Relaxed structures from a DFT study of the D513 Ni2Al3(11-20) / 7.4 F atoms per nm² / D513 Ni2Al3(11-20) junction

They can include metastable forms and reference structures, such as a clean host or a free molecule. Learned potentials proposed many of the starting structures, and made any amorphous part.

The stack (Al60F5Ni40), relaxed in r2SCAN under constraints:
105
Lattice="8.4747 0 0 2.8852 7.9684 0 0 0 34" pbc="T T F"
Al 6.545 0.737 6.5
Ni 0.538 1.246 6.5
Al 2.84 1.992 6.5
Ni 5.142 2.738 6.5
Al 7.609 3.247 6.5
Al 3.75 4.721 6.5
Ni 6.218 5.231 6.5
Al 8.52 5.976 6.5
Ni 10.822 6.722 6.5
Al 4.815 7.231 6.5
Al 0 0 8.503
Ni 2.302 0.746 8.503
Al 4.769 1.255 8.503
Al 9.385 2.729 8.503
Ni 3.378 3.239 8.503
Al 5.68 3.984 8.503
Ni 7.982 4.73 8.503
Al 1.975 5.239 8.503
Al 6.59 6.713 8.503
Ni 9.058 7.223 8.503
Al 6.525 0.706 10.483
Ni 0.519 1.254 10.531
Al 2.845 1.992 10.494
Ni 5.175 2.713 10.548
Al 7.629 3.273 10.463
Al 3.813 4.718 10.459
Al 8.492 6.009 10.46
Ni 10.837 6.719 10.504
Al 4.808 7.251 10.519
Ni 6.208 5.244 10.555
Al 1.881 5.143 12.184
Al 6.68 6.756 12.398
Al 8.454 0 12.519
Ni 2.305 0.782 12.522
Al 9.415 2.74 12.525
Ni 3.364 3.247 12.503
Al 5.685 3.953 12.533
Ni 8.019 4.695 12.477
Ni 9.069 7.201 12.542
Al 4.722 1.236 12.588
Ni 7.066 1.989 12.599
F 3.971 6.028 13.7
F 6.204 6.343 14.186
Ni 8.928 1.355 14.508
Al 3.66 4.468 14.548
Al 4.813 7.46 14.483
Al 6.591 0.553 14.623
Al 2.77 2.073 14.554
Ni 5.187 2.669 14.618
Al 7.595 3.43 14.592
Al 8.702 5.911 14.614
F 2.091 5.376 14.957
F 6.038 7.883 15.876
F 4.091 6.657 15.959
Ni 7.204 2.011 16.599
Al 1.092 2.596 16.622
Ni 3.472 3.258 16.639
Al 4.86 1.319 16.691
Al 5.733 4.01 16.659
Ni 8.046 4.648 16.687
Al 2.955 7.963 16.666
Ni 9.115 7.28 16.802
Al 1.934 5.104 16.924
Al 6.865 6.636 16.892
Al 2.874 1.989 18.633
Ni 0.607 1.201 18.684
Ni 5.221 2.68 18.689
Al 7.731 3.259 18.73
Al 3.859 4.678 18.718
Ni 6.296 5.26 18.711
Ni 2.461 6.696 18.709
Al 6.701 0.736 18.779
Al 8.663 5.886 18.785
Ni 7.275 7.957 18.839
Al 4.855 7.194 18.889
Ni 2.459 0.735 20.709
Al 1.017 2.698 20.717
Ni 3.464 3.222 20.727
Al 5.772 3.967 20.724
Al 2.094 5.224 20.739
Ni 9.143 7.218 20.727
Al 0.095 0.007 20.757
Al 4.9 1.295 20.813
Ni 8.09 4.683 20.753
Al 6.707 6.659 20.833
Al 6.657 0.72 22.746
Ni 0.65 1.229 22.746
Al 2.952 1.975 22.746
Ni 5.253 2.721 22.746
Al 7.721 3.23 22.746
Al 3.862 4.704 22.746
Ni 6.33 5.213 22.746
Al 8.632 5.959 22.746
Ni 2.459 6.705 22.746
Al 4.926 7.214 22.746
Ni 2.413 0.728 24.749
Al 4.881 1.238 24.749
Al 1.022 2.712 24.749
Ni 3.49 3.221 24.749
Al 5.792 3.967 24.749
Ni 8.093 4.713 24.749
Al 2.086 5.222 24.749
Al 6.702 6.696 24.749
Ni 9.17 7.205 24.749
Al 2.997 7.951 24.749

The stack (Al60F5Ni40), relaxed in r2SCAN under constraints:
105
Lattice="8.4747 0 0 2.8852 7.9684 0 0 0 34" pbc="T T F"
Al 6.545 0.737 6.5
Ni 0.538 1.246 6.5
Al 2.84 1.992 6.5
Ni 5.142 2.738 6.5
Al 7.609 3.247 6.5
Al 3.75 4.721 6.5
Ni 6.218 5.231 6.5
Al 8.52 5.976 6.5
Ni 10.822 6.722 6.5
Al 4.815 7.231 6.5
Al 0 0 8.503
Ni 2.302 0.746 8.503
Al 4.769 1.255 8.503
Al 9.385 2.729 8.503
Ni 3.378 3.239 8.503
Al 5.68 3.984 8.503
Ni 7.982 4.73 8.503
Al 1.975 5.239 8.503
Al 6.59 6.713 8.503
Ni 9.058 7.223 8.503
Al 6.523 0.705 10.484
Ni 0.515 1.25 10.546
Al 2.843 2.003 10.503
Ni 5.175 2.715 10.545
Al 7.633 3.268 10.473
Al 3.814 4.721 10.46
Al 8.494 6.003 10.458
Ni 10.828 6.718 10.49
Al 4.808 7.257 10.506
Ni 6.21 5.24 10.552
Al 1.877 5.133 12.179
Al 6.682 6.777 12.359
Ni 2.309 0.806 12.525
Ni 3.378 3.267 12.518
Al 5.703 3.937 12.538
Ni 8.025 4.688 12.478
Ni 9.069 7.206 12.533
Al 2.889 7.915 12.531
Al 4.717 1.247 12.592
Ni 7.076 1.944 12.613
Al 9.41 2.728 12.561
F 3.84 6.133 13.462
F 6.168 6.338 14.078
Al 4.768 7.401 14.507
Al 6.565 0.546 14.623
Ni 8.934 1.281 14.557
Al 2.771 2.1 14.564
Ni 5.164 2.688 14.634
Al 7.593 3.405 14.594
Al 3.739 4.584 14.583
Al 8.694 5.894 14.605
F 2.095 5.355 14.943
F 4.344 6.016 15.664
F 5.899 7.755 15.922
Ni 7.174 2.034 16.609
Al 1.077 2.592 16.638
Al 8.485 0.047 16.655
Al 4.853 1.295 16.698
Ni 3.447 3.197 16.659
Al 5.728 3.974 16.693
Ni 8.038 4.634 16.686
Ni 9.082 7.255 16.783
Al 1.928 5.088 16.908
Al 6.846 6.601 16.9
Al 2.863 1.962 18.645
Ni 0.595 1.19 18.701
Ni 5.21 2.652 18.705
Al 7.721 3.24 18.74
Al 3.847 4.648 18.712
Ni 6.292 5.237 18.724
Ni 2.475 6.679 18.651
Al 6.688 0.712 18.773
Al 8.663 5.866 18.78
Ni 7.261 7.93 18.842
Al 4.846 7.172 18.866
Ni 2.445 0.707 20.706
Al 1.011 2.678 20.725
Ni 3.456 3.201 20.728
Al 5.764 3.944 20.728
Ni 8.084 4.663 20.75
Al 2.089 5.205 20.73
Ni 9.137 7.193 20.72
Al 4.89 1.269 20.814
Al 6.694 6.634 20.831
Al 2.972 7.944 20.751
Al 6.647 0.695 22.744
Ni 0.64 1.204 22.744
Al 2.942 1.95 22.744
Ni 5.244 2.696 22.744
Al 7.712 3.205 22.744
Al 3.853 4.679 22.744
Ni 6.32 5.188 22.744
Al 8.622 5.934 22.744
Ni 2.449 6.68 22.744
Al 4.917 7.189 22.744
Ni 2.404 0.703 24.747
Al 4.872 1.213 24.747
Al 1.013 2.687 24.747
Ni 3.48 3.196 24.747
Al 5.782 3.942 24.747
Ni 8.084 4.688 24.747
Al 2.077 5.197 24.747
Al 6.693 6.671 24.747
Ni 9.16 7.18 24.747
Al 2.987 7.926 24.747

The stack (Al60F5Ni40), relaxed in r2SCAN under constraints:
105
Lattice="8.4747 0 0 2.8852 7.9684 0 0 0 34" pbc="T T F"
Al 6.545 0.737 6.5
Ni 0.538 1.246 6.5
Al 2.84 1.992 6.5
Ni 5.142 2.738 6.5
Al 7.609 3.247 6.5
Al 3.75 4.721 6.5
Ni 6.218 5.231 6.5
Al 8.52 5.976 6.5
Ni 10.822 6.722 6.5
Al 4.815 7.231 6.5
Al 0 0 8.503
Ni 2.302 0.746 8.503
Al 4.769 1.255 8.503
Al 9.385 2.729 8.503
Ni 3.378 3.239 8.503
Al 5.68 3.984 8.503
Ni 7.982 4.73 8.503
Al 1.975 5.239 8.503
Al 6.59 6.713 8.503
Ni 9.058 7.223 8.503
Al 8.511 5.988 10.449
Al 6.516 0.703 10.489
Ni 0.519 1.252 10.543
Al 2.849 1.98 10.506
Al 7.628 3.277 10.473
Al 3.801 4.709 10.464
Ni 6.203 5.242 10.527
Ni 10.837 6.716 10.511
Al 4.781 7.244 10.488
Ni 5.177 2.723 10.563
Al 1.875 5.144 12.205
Al 6.701 6.797 12.272
Al 8.45 0.001 12.531
Al 9.407 2.738 12.523
Ni 3.356 3.251 12.514
Al 5.679 3.991 12.549
Ni 7.98 4.741 12.515
Ni 9.067 7.208 12.538
Ni 2.326 0.736 12.558
Al 4.727 1.254 12.614
Ni 7.058 2.001 12.591
F 4.172 5.981 13.757
Ni 8.907 1.364 14.497
Al 4.868 7.475 14.515
Al 6.574 0.555 14.621
Al 2.74 2.1 14.557
Ni 5.18 2.658 14.622
Al 7.583 3.435 14.596
Al 3.674 4.468 14.571
Al 8.707 5.909 14.603
F 2.139 5.438 14.922
F 6.225 6.318 14.887
F 4.094 6.771 16.009
F 3.127 0.221 16.053
Ni 7.165 2.005 16.591
Al 1.068 2.606 16.627
Ni 3.457 3.291 16.645
Al 0.014 0.017 16.677
Al 4.784 1.286 16.661
Al 5.72 3.971 16.673
Ni 8.065 4.604 16.711
Al 6.809 6.599 16.713
Ni 9.063 7.261 16.783
Al 1.923 5.118 16.909
Al 2.833 2.002 18.64
Ni 0.569 1.204 18.687
Ni 5.174 2.651 18.673
Al 7.69 3.25 18.734
Al 3.839 4.683 18.706
Ni 6.275 5.287 18.651
Ni 2.426 6.697 18.704
Al 6.654 0.724 18.764
Al 8.625 5.881 18.758
Ni 7.236 7.92 18.817
Al 4.822 7.195 18.866
Al 0.056 0.002 20.744
Ni 2.425 0.726 20.696
Al 0.981 2.694 20.712
Ni 3.433 3.218 20.717
Al 5.739 3.964 20.695
Ni 8.051 4.681 20.736
Al 2.059 5.217 20.721
Ni 9.106 7.204 20.713
Al 4.862 1.281 20.791
Al 6.669 6.65 20.813
Al 6.62 0.711 22.73
Ni 0.613 1.22 22.73
Al 2.915 1.966 22.73
Ni 5.217 2.712 22.73
Al 7.684 3.221 22.73
Al 3.826 4.695 22.73
Ni 6.293 5.204 22.73
Al 8.595 5.95 22.73
Ni 10.897 6.696 22.73
Al 4.89 7.205 22.73
Ni 2.377 0.72 24.733
Al 4.845 1.229 24.733
Al 0.986 2.703 24.733
Ni 3.453 3.212 24.733
Al 5.755 3.958 24.733
Ni 8.057 4.704 24.733
Al 2.05 5.213 24.733
Al 6.665 6.687 24.733
Ni 9.133 7.197 24.733
Al 2.96 7.942 24.733

The stack (Al60F5Ni40), relaxed in r2SCAN under constraints:
105
Lattice="8.4747 0 0 2.8852 7.9684 0 0 0 34" pbc="T T F"
Al 6.545 0.737 6.5
Ni 0.538 1.246 6.5
Al 2.84 1.992 6.5
Ni 5.142 2.738 6.5
Al 7.609 3.247 6.5
Al 3.75 4.721 6.5
Ni 6.218 5.231 6.5
Al 8.52 5.976 6.5
Ni 10.822 6.722 6.5
Al 4.815 7.231 6.5
Al 0 0 8.503
Ni 2.302 0.746 8.503
Al 4.769 1.255 8.503
Al 9.385 2.729 8.503
Ni 3.378 3.239 8.503
Al 5.68 3.984 8.503
Ni 7.982 4.73 8.503
Al 1.975 5.239 8.503
Al 6.59 6.713 8.503
Ni 9.058 7.223 8.503
Al 7.621 3.285 10.441
Al 3.76 4.672 10.438
Al 4.807 7.267 10.431
Al 6.525 0.695 10.459
Ni 0.532 1.271 10.516
Al 2.871 1.991 10.502
Al 8.53 5.961 10.491
Ni 10.854 6.698 10.536
Ni 5.189 2.726 10.592
Ni 6.173 5.238 10.552
Al 1.937 5.21 12.441
Al 6.662 6.723 12.388
Al 8.45 0.033 12.495
Ni 2.306 0.746 12.486
Ni 7.081 2.006 12.455
Al 9.429 2.744 12.512
Ni 3.395 3.271 12.546
Ni 7.971 4.696 12.492
Ni 4.268 5.97 12.491
Al 4.717 1.258 12.614
Ni 9.054 7.253 12.569
Al 5.69 4.019 12.682
Al 4.719 7.364 14.35
Al 8.743 5.85 14.437
Al 7.53 3.239 14.515
Ni 2.487 6.671 14.536
Al 6.571 0.667 14.553
Ni 8.912 1.275 14.587
Al 2.731 2.086 14.589
Al 3.668 4.602 14.565
Ni 5.124 2.596 14.767
F 6.221 7.627 15.283
F 8.574 4.4 15.529
F 6.11 5.349 15.8
F 8.187 6.628 15.98
Ni 7.106 1.943 16.582
Al 1.059 2.508 16.686
Ni 3.342 3.279 16.653
Al 2.251 5.349 16.723
Al 11.315 7.897 16.656
Al 5.681 3.912 16.849
Al 4.779 1.404 16.906
Al 6.597 6.714 16.863
F 4.704 7.127 16.931
Ni 1.584 3.939 18.648
Al 6.573 0.644 18.688
Ni 8.864 1.319 18.718
Al 7.552 3.337 18.708
Al 3.939 4.529 18.737
Al 2.888 1.89 18.772
Ni 2.389 6.59 18.833
Ni 7.175 7.865 18.787
Ni 6.228 5.337 18.866
Al 8.557 5.828 18.891
Al 4.77 7.363 18.872
Al 0.985 2.637 20.725
Ni 4.34 5.858 20.725
Ni 9.009 7.353 20.727
Al 4.703 1.371 20.765
Ni 7.165 1.884 20.753
Ni 3.299 3.353 20.76
Al 5.783 3.867 20.784
Al 10.391 5.305 20.843
Al 6.675 6.623 20.82
Al 2.958 7.898 20.84
Al 6.632 0.628 22.769
Ni 8.934 1.374 22.769
Al 2.927 1.883 22.769
Al 7.543 3.358 22.769
Ni 1.536 3.867 22.769
Al 3.838 4.613 22.769
Ni 6.14 5.358 22.769
Al 8.607 5.868 22.769
Al 4.748 7.342 22.769
Ni 7.216 7.851 22.769
Al 4.703 1.365 24.772
Ni 7.171 1.875 24.772
Al 0.998 2.62 24.772
Ni 3.3 3.366 24.772
Al 5.767 3.875 24.772
Al 10.383 5.35 24.772
Ni 4.376 5.859 24.772
Al 6.678 6.605 24.772
Ni 8.98 7.35 24.772
Al 2.972 7.86 24.772

The stack (Al60F5Ni40), relaxed in r2SCAN under constraints:
105
Lattice="8.4747 0 0 2.8852 7.9684 0 0 0 34" pbc="T T F"
Al 6.545 0.737 6.5
Ni 0.538 1.246 6.5
Al 2.84 1.992 6.5
Ni 5.142 2.738 6.5
Al 7.609 3.247 6.5
Al 3.75 4.721 6.5
Ni 6.218 5.231 6.5
Al 8.52 5.976 6.5
Ni 10.822 6.722 6.5
Al 4.815 7.231 6.5
Al 0 0 8.503
Ni 2.302 0.746 8.503
Al 4.769 1.255 8.503
Al 9.385 2.729 8.503
Ni 3.378 3.239 8.503
Al 5.68 3.984 8.503
Ni 7.982 4.73 8.503
Al 1.975 5.239 8.503
Al 6.59 6.713 8.503
Ni 9.058 7.223 8.503
Al 6.523 0.694 10.443
Al 7.616 3.274 10.417
Ni 0.518 1.24 10.531
Al 2.858 2.007 10.5
Al 3.782 4.727 10.489
Ni 6.203 5.233 10.534
Al 8.472 6.01 10.486
Ni 10.826 6.696 10.51
Al 4.839 7.249 10.523
Ni 5.181 2.752 10.569
Al 1.885 5.161 12.316
Al 9.437 2.675 12.438
Ni 2.392 0.779 12.538
Al 4.715 1.257 12.451
Ni 7.064 2.029 12.464
Ni 7.972 4.615 12.507
Al 6.612 6.703 12.517
Ni 9.062 7.218 12.501
Al 2.92 7.911 12.496
Al 5.601 4.096 12.582
Ni 3.329 3.289 12.664
F 3.479 6.889 13.929
Al 6.462 0.637 14.364
Ni 5.289 2.648 14.546
Al 8.481 5.901 14.453
Al 2.953 1.86 14.65
Al 7.593 3.297 14.563
Al 3.868 4.542 14.697
Al 5.108 7.295 14.698
Ni 6.243 5.219 14.754
F 9.127 2.435 15.031
F 10.109 5.815 15.224
F 7.855 0.427 15.496
F 8.538 7.801 15.858
Al 4.77 1.212 16.743
Ni 3.448 3.197 16.701
Al 5.842 3.698 16.715
Ni 2.486 0.558 16.823
Ni 8.011 4.536 16.792
Ni 4.402 5.735 16.809
Al 6.693 6.489 16.826
Al 1.065 2.636 16.863
Al 1.968 5.11 16.899
Al 3.138 7.766 16.888
Ni 5.232 2.503 18.747
Al 8.631 5.832 18.726
Ni 0.615 1.125 18.767
Al 2.882 1.938 18.8
Al 7.696 3.115 18.772
Ni 6.279 5.085 18.763
Ni 2.471 6.563 18.767
Ni 7.186 7.89 18.837
Al 6.702 0.6 18.902
Al 3.869 4.53 18.871
Al 4.885 7.081 18.887
Ni 2.424 0.601 20.774
Al 0.985 2.579 20.802
Ni 3.464 3.102 20.81
Al 5.784 3.819 20.795
Ni 8.076 4.576 20.78
Al 2.051 5.094 20.794
Ni 9.107 7.076 20.756
Al 2.987 7.803 20.818
Al 4.861 1.139 20.885
Al 6.668 6.519 20.854
Al 6.635 0.588 22.803
Ni 0.628 1.098 22.803
Al 2.929 1.843 22.803
Ni 5.231 2.589 22.803
Al 7.699 3.098 22.803
Al 3.84 4.573 22.803
Ni 6.308 5.082 22.803
Al 8.609 5.828 22.803
Ni 2.437 6.573 22.803
Al 4.904 7.083 22.803
Ni 2.391 0.597 24.806
Al 4.859 1.106 24.806
Al 1 2.58 24.806
Ni 3.468 3.09 24.806
Al 5.769 3.836 24.806
Ni 8.071 4.581 24.806
Al 2.064 5.091 24.806
Al 6.68 6.565 24.806
Ni 9.148 7.074 24.806
Al 2.975 7.82 24.806

The stack (Al60F5Ni40), relaxed in r2SCAN under constraints:
105
Lattice="8.4747 0 0 2.8852 7.9684 0 0 0 34" pbc="T T F"
Al 6.545 0.737 6.5
Ni 0.538 1.246 6.5
Al 2.84 1.992 6.5
Ni 5.142 2.738 6.5
Al 7.609 3.247 6.5
Al 3.75 4.721 6.5
Ni 6.218 5.231 6.5
Al 8.52 5.976 6.5
Ni 10.822 6.722 6.5
Al 4.815 7.231 6.5
Al 0 0 8.503
Ni 2.302 0.746 8.503
Al 4.769 1.255 8.503
Al 9.385 2.729 8.503
Ni 3.378 3.239 8.503
Al 5.68 3.984 8.503
Ni 7.982 4.73 8.503
Al 1.975 5.239 8.503
Al 6.59 6.713 8.503
Ni 9.058 7.223 8.503
Al 6.524 0.706 10.451
Ni 0.52 1.276 10.484
Al 2.845 2.01 10.481
Ni 5.185 2.737 10.53
Al 7.633 3.276 10.468
Al 3.762 4.719 10.507
Al 8.552 5.94 10.5
Ni 10.832 6.705 10.522
Al 4.802 7.239 10.488
Ni 6.213 5.24 10.557
Al 6.732 6.799 12.309
Al 8.485 0.063 12.443
Ni 2.297 0.765 12.44
Al 10.354 5.201 12.413
Al 4.689 1.281 12.513
Ni 7.001 1.985 12.54
Ni 3.334 3.276 12.506
Ni 8.016 4.634 12.542
Al 9.372 2.657 12.574
Al 5.652 3.981 12.551
Ni 9.119 7.285 12.568
F 4.004 6.039 13.883
F 6.412 6.52 14.154
Al 4.902 7.459 14.405
Al 2.803 2.055 14.467
Al 6.362 0.662 14.627
Ni 5.137 2.719 14.642
Al 7.489 3.324 14.64
Al 3.622 4.487 14.61
Al 8.655 6.035 14.64
Ni 9.808 3.951 14.696
F 3.36 7.917 15.228
F 2.816 0.606 15.583
F 5.056 6.47 16.043
Ni 3.29 3.379 16.638
Al 4.655 1.354 16.73
Ni 6.974 2.057 16.748
Al 5.599 4.028 16.701
Ni 7.946 4.669 16.693
Ni 8.877 7.305 16.743
Al 8.247 0.074 16.841
Al 9.375 2.73 16.803
Al 10.316 5.272 16.804
Al 6.628 6.579 16.926
Ni 8.917 1.26 18.73
Al 2.72 2.033 18.667
Ni 5.071 2.714 18.715
Al 3.685 4.711 18.743
Ni 10.787 6.72 18.733
Al 6.499 0.751 18.838
Al 7.555 3.292 18.812
Ni 6.152 5.257 18.806
Al 8.534 5.868 18.777
Ni 7.066 7.959 18.805
Al 4.687 7.222 18.907
Ni 2.281 0.759 20.731
Ni 3.31 3.249 20.747
Ni 8.964 7.234 20.732
Al 8.394 0.039 20.79
Al 4.711 1.304 20.837
Al 9.336 2.734 20.768
Al 5.6 3.988 20.778
Ni 7.92 4.717 20.786
Al 1.926 5.251 20.781
Al 6.534 6.687 20.858
Al 6.485 0.747 22.776
Ni 0.478 1.256 22.776
Al 2.78 2.002 22.776
Ni 5.082 2.748 22.776
Al 7.549 3.257 22.776
Al 3.69 4.731 22.776
Ni 6.158 5.241 22.776
Al 8.46 5.986 22.776
Ni 10.762 6.732 22.776
Al 4.755 7.241 22.776
Al 8.415 0.01 24.779
Ni 2.242 0.756 24.779
Al 4.709 1.265 24.779
Al 9.325 2.739 24.779
Ni 3.318 3.249 24.779
Al 5.62 3.994 24.779
Ni 7.922 4.74 24.779
Al 1.915 5.249 24.779
Al 6.53 6.723 24.779
Ni 8.998 7.233 24.779

The stack (Al60F5Ni40), relaxed in r2SCAN under constraints:
105
Lattice="8.4747 0 0 2.8852 7.9684 0 0 0 34" pbc="T T F"
Al 6.545 0.737 6.5
Ni 0.538 1.246 6.5
Al 2.84 1.992 6.5
Ni 5.142 2.738 6.5
Al 7.609 3.247 6.5
Al 3.75 4.721 6.5
Ni 6.218 5.231 6.5
Al 8.52 5.976 6.5
Ni 10.822 6.722 6.5
Al 4.815 7.231 6.5
Al 0 0 8.503
Ni 2.302 0.746 8.503
Al 4.769 1.255 8.503
Al 9.385 2.729 8.503
Ni 3.378 3.239 8.503
Al 5.68 3.984 8.503
Ni 7.982 4.73 8.503
Al 1.975 5.239 8.503
Al 6.59 6.713 8.503
Ni 9.058 7.223 8.503
Al 6.531 0.698 10.434
Ni 0.508 1.266 10.522
Al 2.85 1.987 10.51
Ni 5.182 2.722 10.533
Al 7.622 3.293 10.452
Al 3.737 4.684 10.469
Ni 6.194 5.251 10.53
Al 8.527 5.972 10.513
Ni 10.852 6.698 10.528
Al 4.82 7.264 10.461
Ni 2.273 0.716 12.495
Al 4.702 1.268 12.529
Ni 7.088 1.952 12.463
Al 9.45 2.757 12.474
Ni 3.392 3.296 12.531
Al 5.688 3.976 12.527
Ni 7.983 4.718 12.538
Al 6.635 6.736 12.487
Ni 9.055 7.301 12.507
Al 2.883 7.923 12.519
Al 1.906 5.248 12.565
Ni 4.29 5.954 12.557
Ni 0.478 1.265 14.394
Al 2.78 2.074 14.534
Al 7.601 3.295 14.473
Ni 6.185 5.245 14.509
Al 8.451 6.125 14.507
Al 6.563 0.747 14.584
Ni 5.177 2.771 14.565
Al 3.725 4.689 14.619
Ni 10.794 6.702 14.583
Al 4.841 7.271 14.607
F 3.427 0.4 15.319
F 8.576 3.808 15.938
Al 8.491 0.228 16.539
Al 4.738 1.166 16.527
F 4.601 7.338 16.484
Al 1.201 2.516 16.646
Ni 3.431 3.251 16.622
Al 5.651 4.024 16.616
Ni 9.152 7.232 16.606
Al 2.15 5.335 16.737
Al 6.993 6.231 16.706
F 6.747 2.732 17.34
F 3.417 6.087 17.973
Ni 7.442 7.756 18.587
Al 6.917 0.391 18.692
Ni 0.678 1.299 18.728
Al 3.149 1.783 18.666
Ni 1.724 3.719 18.682
Al 4.082 4.456 18.706
Al 8.809 5.73 18.736
Al 7.746 3.273 18.82
Ni 6.359 5.304 18.78
Al 4.958 7.27 18.758
Al 4.927 1.249 20.667
Ni 7.376 1.754 20.693
Al 1.234 2.492 20.725
Ni 3.517 3.247 20.702
Al 5.975 3.766 20.739
Al 2.129 5.224 20.72
Ni 4.618 5.754 20.746
Al 6.913 6.518 20.722
Ni 9.203 7.224 20.71
Al 3.199 7.751 20.735
Al 6.854 0.514 22.716
Ni 0.681 1.259 22.716
Al 3.148 1.769 22.716
Al 7.764 3.243 22.716
Ni 1.757 3.752 22.716
Al 4.059 4.498 22.716
Ni 6.361 5.243 22.716
Al 8.828 5.753 22.716
Al 4.969 7.227 22.716
Ni 7.437 7.736 22.716
Al 4.924 1.251 24.719
Ni 7.392 1.76 24.719
Al 1.219 2.506 24.719
Ni 3.521 3.251 24.719
Al 5.988 3.761 24.719
Al 2.129 5.235 24.719
Ni 4.597 5.744 24.719
Al 6.899 6.49 24.719
Ni 9.201 7.236 24.719
Al 3.194 7.745 24.719

The stack (Al60F5Ni40), relaxed in r2SCAN under constraints:
105
Lattice="8.4747 0 0 2.8852 7.9684 0 0 0 34" pbc="T T F"
Al 6.545 0.737 6.5
Ni 0.538 1.246 6.5
Al 2.84 1.992 6.5
Ni 5.142 2.738 6.5
Al 7.609 3.247 6.5
Al 3.75 4.721 6.5
Ni 6.218 5.231 6.5
Al 8.52 5.976 6.5
Ni 10.822 6.722 6.5
Al 4.815 7.231 6.5
Al 0 0 8.503
Ni 2.302 0.746 8.503
Al 4.769 1.255 8.503
Al 9.385 2.729 8.503
Ni 3.378 3.239 8.503
Al 5.68 3.984 8.503
Ni 7.982 4.73 8.503
Al 1.975 5.239 8.503
Al 6.59 6.713 8.503
Ni 9.058 7.223 8.503
Al 6.526 0.705 10.446
Al 7.602 3.282 10.437
Ni 0.515 1.236 10.531
Al 2.871 1.986 10.468
Al 3.761 4.725 10.519
Ni 6.195 5.242 10.511
Al 8.484 6.002 10.5
Ni 10.819 6.704 10.525
Al 4.829 7.243 10.502
Ni 5.183 2.744 10.551
Al 9.417 2.694 12.403
Al 10.322 5.157 12.374
Ni 2.402 0.805 12.484
Al 4.741 1.258 12.523
Ni 7.025 2.028 12.484
Ni 3.369 3.223 12.515
Ni 7.933 4.658 12.523
Al 6.657 6.711 12.46
Ni 9.078 7.287 12.502
Al 2.941 7.926 12.524
Al 5.586 4.097 12.57
F 3.721 6.628 13.657
F 1.99 5.126 14.302
Al 5.227 7.42 14.541
Al 6.467 0.61 14.61
Al 2.844 2.004 14.607
Ni 5.222 2.725 14.631
Al 7.573 3.318 14.605
Ni 6.262 5.264 14.626
Al 8.515 6.055 14.62
F 9.331 2.707 14.731
Al 3.794 4.703 14.667
F 8.286 0.366 14.911
F 3.309 6.147 15.938
Ni 2.355 0.744 16.705
Al 4.713 1.241 16.696
Ni 3.336 3.199 16.708
Al 5.589 4.084 16.692
Ni 7.952 4.71 16.699
Al 6.547 6.688 16.732
Al 2.922 7.895 16.695
Ni 6.969 2.104 16.806
Al 9.417 2.738 16.765
Ni 8.982 7.24 16.751
Al 1.886 5.2 16.96
Ni 0.482 1.253 18.654
Al 2.827 1.98 18.746
Ni 5.129 2.75 18.7
Ni 6.162 5.256 18.734
Al 4.785 7.253 18.745
Al 6.485 0.716 18.778
Al 7.592 3.311 18.795
Al 3.736 4.721 18.784
Al 8.434 6.024 18.76
Ni 10.764 6.729 18.773
Al 8.437 0.025 20.742
Ni 2.26 0.757 20.744
Al 9.353 2.737 20.732
Ni 3.348 3.246 20.743
Al 1.928 5.249 20.748
Al 4.727 1.268 20.753
Al 5.644 3.988 20.751
Ni 7.942 4.741 20.752
Al 6.545 6.727 20.756
Ni 9.014 7.245 20.758
Al 6.504 0.751 22.747
Ni 0.497 1.261 22.747
Al 2.799 2.006 22.747
Ni 5.1 2.752 22.747
Al 7.568 3.261 22.747
Al 3.709 4.736 22.747
Ni 6.177 5.245 22.747
Al 8.479 5.991 22.747
Ni 10.78 6.736 22.747
Al 4.773 7.246 22.747
Al 8.433 0.014 24.75
Ni 2.26 0.76 24.75
Al 4.728 1.269 24.75
Al 9.344 2.743 24.75
Ni 3.337 3.253 24.75
Al 5.639 3.998 24.75
Ni 7.94 4.744 24.75
Al 1.933 5.254 24.75
Al 6.549 6.728 24.75
Ni 9.017 7.237 24.75
